Relaxed surfaces of Sc2Ta2C3 (R-3m)

Miller indices refer to the conventional cell with roughly a = 3.2 Å, c = 31.1 Å. A slab's termination, or an adsorbate's site, needn't be the most stable one. Unless it was free, the lattice is the bulk crystal's, which may come from another functional.

A (0001) slab (3 C, 2 Sc and 2 Ta atoms), relaxed in RPBE:
7
Lattice="3.248 0 0 -1.624 2.8129 0 0 0 22.4483" pbc="T T F"
Sc 0 0 7.477
C 1.624 0.938 8.655
Ta 0 1.875 10.008
C 0 0 11.224
Ta 1.624 0.938 12.44
C 0 1.875 13.793
Sc 0 0 14.971

A (0001) slab with H added as an adsorbate (9 C, 1 H, 6 Sc and 6 Ta atoms), relaxed in RPBE with the first 12 atoms held:
22
Lattice="0 5.6257 0 -4.872 2.8129 0 0 0 22.4483" pbc="T T F"
Sc 0 0 6.227
Sc -1.624 2.813 6.227
Sc -3.248 5.626 6.227
C -1.624 0.938 7.405
C -3.248 3.75 7.405
C 0 3.75 7.405
Ta -3.248 1.875 8.758
Ta 0 1.875 8.758
Ta -1.624 4.688 8.758
C 0 0 9.974
C -1.624 2.813 9.974
C -3.248 5.626 9.974
Ta -1.624 0.938 11.192
Ta -3.248 3.75 11.197
Ta 0 3.75 11.197
C -3.251 1.877 12.538
C -4.869 4.69 12.538
C -1.624 4.684 12.538
Sc -0.043 0.025 13.73
Sc -1.624 2.763 13.73
Sc -3.205 5.651 13.73
H -1.624 0.938 14.81

A (0001) slab with H added as an adsorbate (9 C, 1 H, 6 Sc and 6 Ta atoms), relaxed in RPBE with the first 12 atoms held:
22
Lattice="0 5.6257 0 -4.872 2.8129 0 0 0 22.4483" pbc="T T F"
Sc 0 0 6.227
Sc -1.624 2.813 6.227
Sc -3.248 5.626 6.227
C -1.624 0.938 7.405
C -3.248 3.75 7.405
C 0 3.75 7.405
Ta -3.248 1.875 8.758
Ta 0 1.875 8.758
Ta -1.624 4.688 8.758
C 0 0 9.974
C -1.624 2.813 9.974
C -3.248 5.626 9.974
Ta -1.624 0.95 11.196
Ta -3.259 3.744 11.196
Ta -4.861 6.557 11.196
C -1.624 4.688 12.455
C -3.248 1.875 12.574
C 0 1.875 12.574
Sc -1.624 2.891 13.734
Sc -3.18 5.587 13.734
Sc -0.068 5.587 13.734
H -1.625 4.688 14.986

A (0001) slab with N added as an adsorbate (9 C, 1 N, 6 Sc and 6 Ta atoms), relaxed in RPBE with the first 12 atoms held:
22
Lattice="0 5.6257 0 -4.872 2.8129 0 0 0 22.4483" pbc="T T F"
Sc 0 0 6.227
Sc -1.624 2.813 6.227
Sc -3.248 5.626 6.227
C -1.624 0.938 7.405
C -3.248 3.75 7.405
C 0 3.75 7.405
Ta -3.248 1.875 8.758
Ta 0 1.875 8.758
Ta -1.624 4.688 8.758
C 0 0 9.974
C -1.624 2.813 9.974
C -3.248 5.626 9.974
Ta -1.624 0.938 11.233
Ta -3.248 3.751 11.233
Ta 0 3.75 11.164
C -3.233 1.884 12.52
C 0 1.858 12.52
C -1.639 4.696 12.52
Sc -1.497 2.886 13.794
Sc 0 5.479 13.794
Sc -3.378 5.701 13.795
N -0.002 3.752 14.877

A (0001) slab with N added as an adsorbate (9 C, 1 N, 6 Sc and 6 Ta atoms), relaxed in RPBE with the first 12 atoms held:
22
Lattice="0 5.6257 0 -4.872 2.8129 0 0 0 22.4483" pbc="T T F"
Sc 0 0 6.227
Sc -1.624 2.813 6.227
Sc -3.248 5.626 6.227
C -1.624 0.938 7.405
C -3.248 3.75 7.405
C 0 3.75 7.405
Ta -3.248 1.875 8.758
Ta 0 1.875 8.758
Ta -1.624 4.688 8.758
C 0 0 9.974
C -1.624 2.813 9.974
C -3.248 5.626 9.974
Ta -1.624 0.941 11.215
Ta -3.25 3.749 11.216
Ta -4.869 6.562 11.215
C -1.624 4.688 12.351
C -3.248 1.876 12.618
C -4.871 4.688 12.618
Sc -1.623 2.959 13.781
Sc -3.121 5.554 13.781
Sc -0.127 5.553 13.78
N -1.624 4.688 14.939
